Relaxed structures from a DFT study of Be on In's site at the P core of the 30° Shockley partial in InP (F-43m)

They can include metastable forms and reference structures, such as a clean host or a free molecule. Learned potentials proposed many of the starting structures, and made any amorphous part.

The defect in the dipole's cell (BeIn287P288, net moment 1 μB), relaxed in r2SCAN:
576
Lattice="22.3452 -20.4671 0.9988 21.172 20.4671 -0.9253 0 0 16.707" pbc="T T T"
P 13.008 9.785 -0.404
In 27.567 7.264 -0.252
P 27.566 9.821 -0.256
In 15.437 10.629 -0.277
In 29.961 10.758 -0.341
P 15.471 13.194 -0.254
P 17.893 6.38 -0.227
P 25.162 6.393 -0.193
In 20.313 7.224 -0.191
P 20.29 9.781 -0.208
In 22.706 10.629 -0.202
P 22.717 13.185 -0.164
In 17.899 14.041 -0.176
In 25.133 14.028 -0.199
In 25.219 3.837 -0.131
P 17.968 16.602 -0.085
P 25.139 16.586 -0.116
In 20.396 17.468 -0.061
In 15.833 0.409 0.036
In 22.937 0.419 0.028
P 13.505 -0.539 0.141
In 27.991 -2.984 0.241
In 13.454 -3.118 0.299
P 30.527 -7.233 0.395
P 32.973 -3.747 0.377
Be 11.173 -6.502 0.501
In 32.947 -6.333 0.488
P 11.209 -4.312 0.489
P 9.028 -7.179 0.609
In 6.365 -3.023 0.738
In 35.416 -2.943 0.841
P 6.401 -0.455 0.873
In 4.072 0.463 0.992
P 42.954 -0.438 1.092
In 40.562 0.43 1.153
P 4.413 3 1.244
P 35.629 -0.401 1.263
In 6.871 3.814 1.306
P 6.925 6.376 1.422
In 35.94 3.917 1.514
P 9.992 -0.703 1.631
P 35.966 6.459 1.554
In 9.361 7.196 1.618
P 11.891 2.903 1.718
P 33.534 3.14 1.705
In 31.145 7.313 1.698
P 31.135 9.846 1.723
In 11.796 10.664 1.666
In 14.298 3.814 1.844
P 14.245 6.375 1.764
P 28.765 6.398 1.829
P 16.657 9.785 1.822
In 26.33 10.64 1.829
In 28.815 3.844 1.893
P 21.53 6.379 1.904
In 16.669 7.225 1.85
In 23.942 7.231 1.893
P 23.919 9.786 1.881
In 19.079 10.632 1.879
P 19.101 13.192 1.915
P 26.368 13.191 1.856
In 21.522 14.043 1.931
P 31.287 -0.452 2.026
P 19.183 2.974 1.955
P 26.425 2.973 1.961
In 21.594 3.824 1.971
P 21.572 16.602 2.024
In 23.988 17.464 1.995
P 24.174 -0.442 2.114
In 12.242 0.384 2.137
In 19.339 0.423 2.136
In 26.569 0.42 2.08
In 21.94 -16.616 2.246
P 16.941 -0.432 2.186
P 19.529 -17.479 2.291
P 22.004 -14.059 2.334
In 24.422 -13.211 2.341
In 21.981 -6.393 2.341
P 21.923 -3.837 2.264
In 17.076 -2.989 2.295
In 24.334 -2.995 2.274
In 33.531 0.672 2.266
In 17.2 -13.176 2.395
P 24.442 -10.651 2.373
P 17.194 -10.628 2.425
In 19.601 -9.788 2.375
In 26.864 -9.811 2.419
P 12.206 -7.167 2.353
P 19.57 -7.234 2.357
P 26.853 -7.25 2.388
In 14.641 -6.42 2.414
P 14.692 -3.856 2.403
P 29.233 -3.839 2.362
In 10.001 -3.196 2.421
In 31.655 -2.969 2.409
In 12.348 -9.703 2.524
In 29.275 -6.401 2.463
P 31.728 -10.691 2.564
P 34.165 -7.224 2.603
In 7.629 -6.458 2.635
In 36.602 -6.406 2.824
P 7.576 -3.902 2.771
In 7.852 0.392 2.799
P 36.661 -3.842 2.911
In 39.111 -3.01 3.011
P 2.974 -0.441 3.096
P 39.37 -0.458 3.229
In 0.587 0.435 3.154
In 36.994 0.4 3.326
P 8.144 2.905 3.376
P 37.105 2.975 3.563
In 34.762 7.321 3.646
In 10.596 3.713 3.745
P 10.587 6.302 3.728
In 32.361 4.01 3.807
P 32.342 6.529 3.792
In 13.003 7.206 3.834
P 13.009 9.783 3.774
In 29.933 10.667 3.822
In 27.556 7.246 3.919
P 27.529 9.796 3.916
In 15.435 10.634 3.9
P 15.461 13.2 3.925
P 15.527 2.967 3.971
P 30.027 2.98 3.97
In 17.952 3.816 4.027
In 25.214 3.827 4.043
P 17.891 6.375 3.951
P 25.153 6.381 3.981
In 20.311 7.225 3.986
P 20.295 9.784 3.967
In 22.712 10.637 3.97
P 22.743 13.197 4.003
In 17.89 14.04 4.006
In 25.166 14.048 3.955
In 30.103 0.409 4.131
P 22.814 2.969 4.067
P 17.948 16.601 4.107
P 25.203 16.611 4.054
In 20.373 17.463 4.121
P 27.728 -0.454 4.207
P 20.581 -0.439 4.21
In 15.655 0.419 4.237
In 22.973 0.418 4.196
P 23.132 -17.474 4.333
In 25.556 -16.616 4.339
In 20.707 -2.993 4.346
In 18.329 -16.614 4.39
P 25.628 -14.058 4.434
In 20.796 -13.202 4.428
P 23.199 -7.242 4.437
In 18.333 -6.395 4.435
P 18.306 -3.84 4.376
P 25.56 -3.849 4.381
In 27.978 -2.999 4.425
P 13.221 -0.443 4.37
P 18.386 -14.055 4.471
In 28.056 -13.218 4.501
P 28.09 -10.653 4.519
P 20.807 -10.644 4.462
In 15.981 -9.782 4.519
In 23.222 -9.8 4.458
P 15.924 -7.235 4.485
In 25.619 -6.406 4.465
In 13.467 -2.999 4.47
P 13.571 -10.605 4.582
In 30.517 -9.805 4.632
P 30.529 -7.229 4.572
In 11.141 -6.386 4.564
P 32.987 -3.743 4.553
In 32.951 -6.331 4.664
P 11.058 -3.789 4.674
P 8.746 -7.254 4.779
In 6.454 -3.014 4.893
In 35.451 -2.984 5.007
P 6.742 -0.449 4.993
In 4.301 0.42 5.13
In 33.566 0.667 5.199
P 42.881 -0.443 5.286
P 35.812 -0.463 5.438
In 40.498 0.436 5.363
P 4.45 2.977 5.409
In 6.892 3.803 5.458
P 6.936 6.37 5.583
In 35.956 3.928 5.661
P 35.963 6.473 5.725
In 9.367 7.198 5.786
In 11.797 10.667 5.842
P 11.843 2.882 5.927
P 33.565 3.119 5.857
P 14.233 6.358 5.946
In 31.138 7.308 5.903
P 31.129 9.845 5.91
In 14.274 3.791 6.034
In 28.806 3.843 6.041
P 28.756 6.396 6.004
In 16.66 7.216 6.026
P 16.655 9.779 5.995
In 26.318 10.624 6.012
P 19.19 2.975 6.128
P 26.417 2.969 6.138
In 21.6 3.822 6.146
P 21.528 6.377 6.079
In 23.939 7.224 6.067
P 23.908 9.778 6.058
In 19.079 10.627 6.053
P 19.109 13.187 6.085
P 26.312 13.176 6.053
In 21.53 14.042 6.097
P 31.456 -0.392 6.198
P 21.582 16.602 6.187
In 23.996 17.472 6.151
P 16.967 -0.438 6.283
P 24.153 -0.447 6.31
In 19.359 0.424 6.27
In 26.541 0.417 6.287
In 21.928 -16.611 6.427
P 21.917 -3.84 6.45
P 19.514 -17.474 6.472
P 21.997 -14.054 6.513
In 24.414 -13.2 6.519
P 24.441 -10.641 6.55
P 19.554 -7.231 6.533
In 21.971 -6.396 6.518
P 14.705 -3.859 6.535
P 29.255 -3.82 6.536
In 17.093 -2.992 6.455
In 24.329 -2.999 6.455
In 17.201 -13.173 6.57
P 17.189 -10.623 6.605
In 19.598 -9.785 6.554
In 26.865 -9.803 6.598
P 26.859 -7.24 6.565
In 14.742 -6.416 6.598
In 29.284 -6.387 6.64
In 31.677 -2.927 6.579
In 12.103 0.393 6.563
P 31.73 -10.691 6.737
In 12.374 -9.806 6.692
P 12.341 -7.263 6.664
P 34.165 -7.222 6.781
In 7.547 -6.457 6.887
In 9.938 -3.12 6.9
In 36.6 -6.404 7.012
P 7.535 -3.91 6.994
P 36.648 -3.839 7.115
In 39.091 -2.99 7.199
P 3.008 -0.43 7.185
In 7.689 0.435 7.226
In 0.615 0.435 7.272
P 39.291 -0.432 7.444
In 36.905 0.483 7.572
P 8.095 2.958 7.579
P 9.937 -0.643 7.739
P 37.09 3.033 7.752
In 34.758 7.303 7.838
In 10.564 3.738 7.944
P 10.578 6.32 7.908
P 13.01 9.788 7.95
In 32.357 3.91 7.96
P 32.354 6.458 7.964
In 12.999 7.213 8.012
In 29.913 10.646 8.012
P 15.556 2.975 8.144
P 29.997 3.003 8.14
P 17.897 6.389 8.127
In 27.547 7.227 8.101
P 20.289 9.784 8.146
P 27.516 9.778 8.097
In 15.44 10.631 8.076
P 15.476 13.196 8.099
In 30.184 0.463 8.244
P 22.81 2.966 8.248
In 17.968 3.835 8.2
In 25.212 3.822 8.223
P 25.143 6.375 8.16
In 20.316 7.228 8.163
In 22.705 10.629 8.151
P 22.711 13.185 8.188
In 17.905 14.042 8.177
In 25.121 14.033 8.153
P 25.137 16.589 8.236
P 17.969 16.603 8.268
In 20.398 17.468 8.292
P 20.533 -0.433 8.396
P 27.795 -0.437 8.362
In 15.858 0.439 8.39
In 22.936 0.413 8.382
P 23.141 -17.475 8.497
In 25.567 -16.618 8.496
In 20.693 -2.987 8.526
P 13.522 -0.483 8.495
In 18.332 -16.604 8.576
P 25.632 -14.059 8.599
In 20.795 -13.197 8.608
P 20.807 -10.639 8.64
In 23.222 -9.796 8.637
P 23.197 -7.239 8.614
In 18.346 -6.39 8.63
In 25.619 -6.4 8.64
P 18.288 -3.832 8.561
P 25.571 -3.841 8.557
In 13.55 -3.041 8.649
In 27.989 -2.986 8.595
P 18.384 -14.046 8.651
In 28.063 -13.229 8.667
P 28.091 -10.661 8.692
In 15.976 -9.784 8.704
P 15.938 -7.231 8.702
P 30.527 -7.233 8.748
P 32.973 -3.746 8.731
P 13.564 -10.613 8.799
In 30.517 -9.81 8.807
In 11.184 -6.57 8.838
In 32.948 -6.333 8.841
P 11.228 -4.054 8.846
P 8.742 -7.283 8.969
In 6.358 -3.014 9.087
In 35.416 -2.942 9.194
P 6.398 -0.448 9.224
In 4.066 0.463 9.345
P 42.955 -0.438 9.446
In 40.563 0.431 9.506
P 35.629 -0.399 9.615
P 4.41 3 9.598
In 6.865 3.825 9.659
P 6.924 6.384 9.776
In 35.937 3.926 9.872
P 35.958 6.472 9.922
P 9.98 -0.651 9.984
In 9.362 7.199 9.973
In 11.797 10.665 10.02
P 11.894 2.917 10.074
P 33.533 3.143 10.06
P 14.247 6.381 10.119
In 31.143 7.299 10.058
P 31.131 9.837 10.086
In 14.303 3.822 10.2
In 28.814 3.838 10.249
P 28.761 6.392 10.184
In 16.671 7.228 10.206
P 16.659 9.789 10.177
P 23.909 9.781 10.237
In 19.082 10.634 10.234
In 26.319 10.629 10.196
P 26.318 13.183 10.229
P 19.183 2.975 10.309
P 26.423 2.969 10.316
In 21.594 3.822 10.326
P 21.526 6.377 10.259
In 23.937 7.226 10.25
P 19.106 13.194 10.271
In 21.528 14.043 10.293
P 31.288 -0.451 10.381
In 26.568 0.417 10.435
P 21.573 16.602 10.378
In 23.988 17.463 10.353
P 16.945 -0.429 10.541
P 24.173 -0.445 10.469
In 12.244 0.402 10.499
In 19.344 0.424 10.492
P 19.529 -17.478 10.643
In 21.94 -16.616 10.598
P 21.921 -3.838 10.62
In 24.333 -2.997 10.628
In 33.532 0.674 10.618
P 22.003 -14.058 10.686
In 24.421 -13.211 10.693
P 24.441 -10.651 10.725
In 19.598 -9.785 10.732
P 19.558 -7.231 10.724
P 26.851 -7.25 10.74
In 21.973 -6.394 10.698
P 29.232 -3.839 10.716
In 17.093 -2.984 10.656
In 17.196 -13.174 10.752
P 17.188 -10.624 10.787
In 26.863 -9.812 10.772
In 14.736 -6.409 10.815
In 29.274 -6.401 10.816
P 14.703 -3.85 10.767
In 9.973 -3.12 10.841
In 31.655 -2.969 10.763
P 31.729 -10.69 10.917
In 12.375 -9.8 10.93
P 12.338 -7.255 10.997
P 34.167 -7.223 10.956
In 7.553 -6.442 11.077
P 7.565 -3.89 11.126
In 36.604 -6.405 11.176
In 7.834 0.417 11.155
P 36.662 -3.841 11.264
In 39.112 -3.01 11.364
P 2.975 -0.441 11.452
In 0.588 0.435 11.508
P 39.371 -0.458 11.582
In 36.995 0.4 11.677
P 8.139 2.922 11.73
P 37.106 2.975 11.915
In 34.762 7.323 12.034
In 10.596 3.715 12.104
P 10.587 6.303 12.084
P 13.009 9.784 12.128
In 32.361 4.011 12.165
P 32.342 6.53 12.154
In 13.003 7.207 12.19
In 29.933 10.666 12.194
P 15.526 2.966 12.325
P 30.027 2.98 12.328
P 17.891 6.375 12.306
P 25.153 6.381 12.336
In 20.311 7.225 12.342
In 27.556 7.246 12.276
P 20.295 9.784 12.323
P 27.529 9.796 12.275
In 15.435 10.634 12.255
In 22.713 10.637 12.332
P 15.462 13.201 12.279
In 25.167 14.048 12.349
P 22.814 2.969 12.422
In 17.951 3.816 12.382
In 25.213 3.826 12.398
P 22.744 13.197 12.371
In 17.891 14.04 12.36
P 25.201 16.612 12.412
In 30.102 0.41 12.486
P 17.949 16.6 12.46
In 20.374 17.462 12.476
P 27.728 -0.454 12.562
P 20.58 -0.44 12.567
In 15.654 0.418 12.593
In 22.973 0.418 12.551
P 23.131 -17.474 12.685
In 18.33 -16.614 12.743
In 25.555 -16.615 12.693
P 18.307 -3.841 12.74
P 25.561 -3.849 12.736
In 20.707 -2.993 12.704
P 13.219 -0.445 12.723
P 18.387 -14.055 12.824
P 25.628 -14.057 12.787
In 20.797 -13.202 12.781
P 20.807 -10.644 12.816
In 23.222 -9.8 12.811
P 23.2 -7.242 12.79
In 18.335 -6.395 12.82
In 25.619 -6.406 12.818
In 13.467 -3.001 12.841
In 27.978 -2.999 12.779
In 28.056 -13.218 12.857
P 28.09 -10.653 12.872
In 15.981 -9.78 12.887
P 15.925 -7.233 12.912
P 30.529 -7.228 12.924
P 32.987 -3.743 12.906
P 13.572 -10.602 13.016
In 30.517 -9.805 12.985
In 32.951 -6.331 13.017
In 11.14 -6.382 13.133
P 11.056 -3.785 13.051
P 8.741 -7.255 13.157
In 6.451 -3.011 13.263
P 6.743 -0.447 13.348
In 35.451 -2.985 13.359
In 4.301 0.421 13.488
P 42.883 -0.444 13.64
In 33.565 0.666 13.555
In 40.499 0.435 13.716
P 35.812 -0.464 13.789
P 4.448 2.978 13.763
In 6.892 3.801 13.821
P 6.935 6.368 13.94
In 35.96 3.919 14.018
P 35.972 6.46 14.092
In 9.366 7.198 14.141
P 33.566 3.117 14.212
In 11.796 10.666 14.196
P 11.841 2.868 14.282
P 14.231 6.352 14.3
In 31.14 7.323 14.263
P 16.653 9.776 14.35
P 31.134 9.854 14.274
In 14.269 3.783 14.39
In 28.806 3.85 14.397
P 21.532 6.378 14.434
P 28.761 6.403 14.36
In 16.657 7.212 14.381
In 23.943 7.228 14.425
P 23.917 9.782 14.415
In 19.077 10.625 14.408
In 26.328 10.632 14.379
P 19.105 13.186 14.442
P 26.359 13.183 14.427
P 19.189 2.973 14.483
P 26.418 2.973 14.492
In 21.599 3.823 14.501
In 21.526 14.042 14.458
P 21.581 16.602 14.543
In 23.997 17.472 14.51
P 16.962 -0.444 14.637
P 31.456 -0.393 14.552
In 19.353 0.421 14.626
In 26.542 0.421 14.642
P 24.154 -0.445 14.664
P 19.515 -17.476 14.824
In 21.929 -16.612 14.78
P 21.921 -3.839 14.806
In 17.077 -3 14.816
In 24.331 -2.997 14.81
P 21.999 -14.055 14.865
In 17.205 -13.174 14.926
In 24.415 -13.2 14.873
P 24.443 -10.642 14.902
In 19.602 -9.788 14.911
P 19.569 -7.234 14.899
P 26.861 -7.24 14.918
In 21.98 -6.395 14.876
P 14.693 -3.867 14.901
P 29.255 -3.82 14.89
In 31.677 -2.927 14.933
In 12.097 0.374 14.924
P 17.195 -10.626 14.965
In 26.867 -9.803 14.952
In 14.642 -6.427 15.002
In 29.285 -6.387 14.993
P 31.729 -10.691 15.091
In 12.349 -9.7 15.101
P 34.163 -7.223 15.134
P 12.217 -7.166 15.313
In 7.62 -6.471 15.328
P 7.532 -3.918 15.35
In 9.96 -3.191 15.32
In 36.598 -6.404 15.365
P 36.648 -3.839 15.469
P 3.008 -0.43 15.542
In 39.091 -2.993 15.552
In 0.615 0.435 15.627
In 7.705 0.411 15.585
P 39.293 -0.435 15.797
In 36.907 0.474 15.926
P 8.1 2.94 15.933
P 9.944 -0.692 16.097
P 37.095 3.022 16.105
In 34.756 7.312 16.191
In 10.565 3.732 16.297
In 32.357 3.913 16.314
P 10.577 6.315 16.261
P 32.355 6.46 16.317
In 12.998 7.209 16.365
P 15.546 2.953 16.498
P 29.998 3.005 16.493
In 30.184 0.465 16.598
P 22.816 2.974 16.601
In 17.957 3.824 16.553
P 20.535 -0.431 16.75
P 27.796 -0.435 16.716
P 23.141 -17.475 16.852
In 18.334 -16.608 16.929
In 25.567 -16.618 16.851
P 18.288 -3.832 16.915
P 25.574 -3.84 16.91
In 20.691 -2.985 16.879
P 18.39 -14.051 17.004
P 25.632 -14.06 16.953
In 20.799 -13.2 16.962
In 28.063 -13.231 17.024
P 28.091 -10.663 17.047
P 20.814 -10.643 16.993
In 23.227 -9.797 16.99
P 23.208 -7.24 16.968
In 18.337 -6.39 16.982
In 25.626 -6.399 16.994
In 15.97 -9.779 17.058
P 15.936 -7.23 17.056
P 13.564 -10.611 17.152
In 30.517 -9.81 17.161
